Relaxed structures: I4/mcm Ba3TiS5(001) on Pnnm RuP2(101)

1 cell of Ba3TiS5(001) on 2 of RuP2(101), with [010] along [11-1]; the film is strained by −1.1% and −1.6% in the plane and +1.4% along its normal. The learned potential PET-MAD placed the film on the substrate, for up to three pairs of terminations. DFT then relaxed up to 6 Å on each side of the interface, with the rest of the substrate held and the rest of the film rigid, and the same atoms of each slab alone.

The interface (18 Ba, 72 P, 36 Ru, 30 S and 6 Ti atoms), relaxed in r2SCAN+rVV10:
162
Lattice="5.8654 5.8914 0 -5.8654 5.8914 0 0 0 57.6" pbc="T T F"
P -1.045 3.719 6.542
P -3.979 5.123 6.536
P 1.887 5.123 6.536
P -1.045 9.611 6.542
Ru 2.664 3.01 6.946
Ru -0.266 5.83 6.945
Ru 5.599 5.83 6.945
Ru 2.664 8.901 6.946
P 0.466 2.193 7.053
P -2.465 6.647 7.052
P 3.4 6.647 7.052
P 0.467 8.085 7.053
P -2.476 3.682 8.945
P 3.39 3.682 8.945
P 0.46 5.158 8.946
P 0.459 11.049 8.946
Ru 1.174 2.941 9.371
Ru -1.756 5.899 9.371
Ru 4.109 5.899 9.371
Ru 1.174 8.832 9.371
P -1.023 2.196 9.746
P -3.952 6.642 9.744
P 1.914 6.642 9.744
P -1.023 8.088 9.746
P 1.951 3.69 11.442
P -0.981 5.147 11.442
P 4.884 5.147 11.442
P 1.951 9.581 11.442
Ru -0.261 2.946 11.85
Ru -3.193 5.891 11.85
Ru 2.672 5.891 11.85
Ru -0.261 8.837 11.85
P 0.46 0.744 12.258
P 0.46 6.636 12.258
P -2.473 8.093 12.258
P 3.392 8.093 12.258
P 0.528 3.69 13.957
P -2.404 5.147 13.957
P 3.461 5.147 13.957
P 0.528 9.581 13.957
Ru -1.684 2.946 14.364
Ru -4.616 5.891 14.364
Ru 1.249 5.891 14.364
Ru -1.684 8.837 14.364
P 1.97 2.202 14.772
P -0.963 6.636 14.772
P 4.902 6.636 14.772
P 1.969 8.093 14.772
P -0.894 3.69 16.471
P -3.827 5.147 16.471
P 2.038 5.147 16.471
P -0.894 9.581 16.471
Ru 2.759 2.946 16.878
Ru -0.174 5.891 16.878
Ru 5.692 5.891 16.878
Ru 2.759 8.837 16.878
P 0.547 2.201 17.286
P -2.386 6.636 17.286
P 3.479 6.636 17.286
P 0.547 8.093 17.286
P -2.317 3.69 18.985
P 3.548 3.69 18.985
P 0.615 5.147 18.985
P 0.615 11.039 18.985
Ru 1.336 2.946 19.393
Ru -1.597 5.891 19.393
Ru 4.269 5.891 19.393
Ru 1.336 8.837 19.393
P -0.876 2.202 19.8
P -3.809 6.636 19.8
P 2.056 6.636 19.8
P -0.876 8.093 19.8
P 2.125 3.69 21.499
P -0.807 5.147 21.499
P 5.058 5.147 21.499
P 2.125 9.581 21.499
Ru -0.087 2.946 21.907
Ru -3.02 5.891 21.907
Ru 2.846 5.891 21.907
Ru -0.087 8.837 21.907
P 0.634 0.744 22.315
P 0.634 6.636 22.315
P -2.299 8.093 22.315
P 3.566 8.093 22.315
P 0.689 3.692 24.016
P -2.233 5.145 24.008
P 3.622 5.14 24.012
P 0.69 9.582 24.004
Ru -1.503 2.956 24.406
Ru -4.432 5.875 24.42
Ru 1.422 5.884 24.415
Ru -1.502 8.843 24.401
P 2.142 2.185 24.787
P -0.793 6.639 24.827
P 5.061 6.643 24.811
P 2.131 8.083 24.799
P -3.805 5.118 26.602
P -0.867 3.709 26.659
P 2.033 5.151 26.734
P -0.865 9.621 26.665
Ru 2.762 2.92 26.82
Ru 2.797 8.77 26.843
Ru -0.139 5.958 26.891
Ru 5.731 5.972 26.861
P 3.588 6.66 27.25
P 0.659 8.103 27.23
P 0.642 2.206 27.263
P -2.341 6.669 27.269
S -1.398 6.127 29.094
Ba -4.038 4.623 29.778
Ba -2.606 9.125 29.852
S -4.099 7.153 31.792
S -0.218 9.266 31.811
S -2.433 3.17 31.983
S 1.712 4.924 31.954
Ti 1.623 3.067 33.176
Ti 1.575 9.033 33.198
Ba -1.324 5.995 33.452
Ba 4.483 6.071 33.502
S -0.12 3.073 34.621
S -4.274 4.868 34.644
S 1.541 7.271 34.616
S -2.511 8.956 34.622
Ba -2.388 3.097 36.747
Ba 1.597 4.996 36.746
S -1.34 6.046 36.745
S 4.526 6.046 36.75
Ba -4.277 7.099 36.747
Ba -0.291 8.995 36.747
S -0.174 3.101 38.89
S -4.27 4.87 38.891
S 1.593 7.224 38.89
S -2.507 8.993 38.888
Ti 1.592 3.1 40.263
Ba -1.339 6.046 40.261
Ba 4.526 6.047 40.262
Ti 1.594 8.992 40.261
S -2.507 3.1 41.637
S 1.588 4.87 41.634
S -4.267 7.222 41.633
S -0.173 8.995 41.633
Ba -0.291 3.103 43.777
Ba -4.268 4.996 43.776
S -1.339 6.046 43.779
S 4.525 6.046 43.775
Ba 1.588 7.099 43.777
Ba -2.388 8.989 43.776
S -2.542 3.199 45.93
S 1.577 4.817 45.875
S -4.173 7.2 45.934
S -0.165 8.956 45.874
Ba 4.505 6.072 47
Ti 1.64 3.088 47.318
Ba -1.299 5.962 47.301
Ti 1.549 9.009 47.313
S 1.629 7.118 48.506
S -0.194 2.926 48.568
S -4.654 4.855 48.748
S -2.422 9.027 48.712
Ba -4.168 7.29 50.565
Ba 0.048 8.436 50.659
S -1.59 6.17 51.072

The strained slab of I4/mcm Ba3TiS5(001) alone (18 Ba, 30 S and 6 Ti atoms), relaxed in r2SCAN+rVV10:
54
Lattice="5.8654 5.8914 0 -5.8654 5.8914 0 0 0 35.84" pbc="T T F"
S -1.848 6.514 6.766
Ba -3.743 4.722 7.815
Ba -2.65 8.971 7.881
S -0.19 9.348 9.776
S -4.185 7.132 9.865
S -2.407 3.149 10.042
S 1.697 4.909 9.995
Ti 1.599 3.067 11.225
Ti 1.552 9.053 11.208
Ba -1.321 6.001 11.485
Ba 4.479 6.066 11.54
S 1.503 7.288 12.627
S -2.512 8.951 12.646
S -0.131 3.094 12.688
S -4.286 4.867 12.68
Ba -2.406 3.109 14.782
Ba 1.579 5.008 14.782
S -1.358 6.058 14.78
S 4.508 6.058 14.785
Ba -4.296 7.111 14.782
Ba -0.309 9.007 14.783
S -0.192 3.112 16.925
S -4.289 4.882 16.926
S 1.575 7.236 16.925
S -2.525 9.005 16.923
Ti 1.574 3.112 18.298
Ba -1.358 6.058 18.296
Ba 4.508 6.059 18.298
Ti 1.576 9.004 18.297
S -2.525 3.112 19.672
S 1.57 4.882 19.67
S -4.285 7.234 19.668
S -0.191 9.008 19.669
Ba -0.309 3.115 21.812
Ba -4.287 5.008 21.811
S -1.357 6.058 21.815
S 4.507 6.058 21.81
Ba 1.57 7.111 21.812
Ba -2.406 9.001 21.812
S 1.558 4.829 23.911
S -0.184 8.968 23.909
S -2.56 3.211 23.966
S -4.191 7.212 23.97
Ba 4.486 6.084 25.036
Ba -1.318 5.974 25.336
Ti 1.53 9.021 25.348
Ti 1.622 3.1 25.354
S 1.611 7.13 26.542
S -0.213 2.938 26.603
S -2.441 9.039 26.747
S -4.672 4.867 26.784
Ba -4.186 7.302 28.6
Ba 0.029 8.448 28.695
S -1.608 6.182 29.108
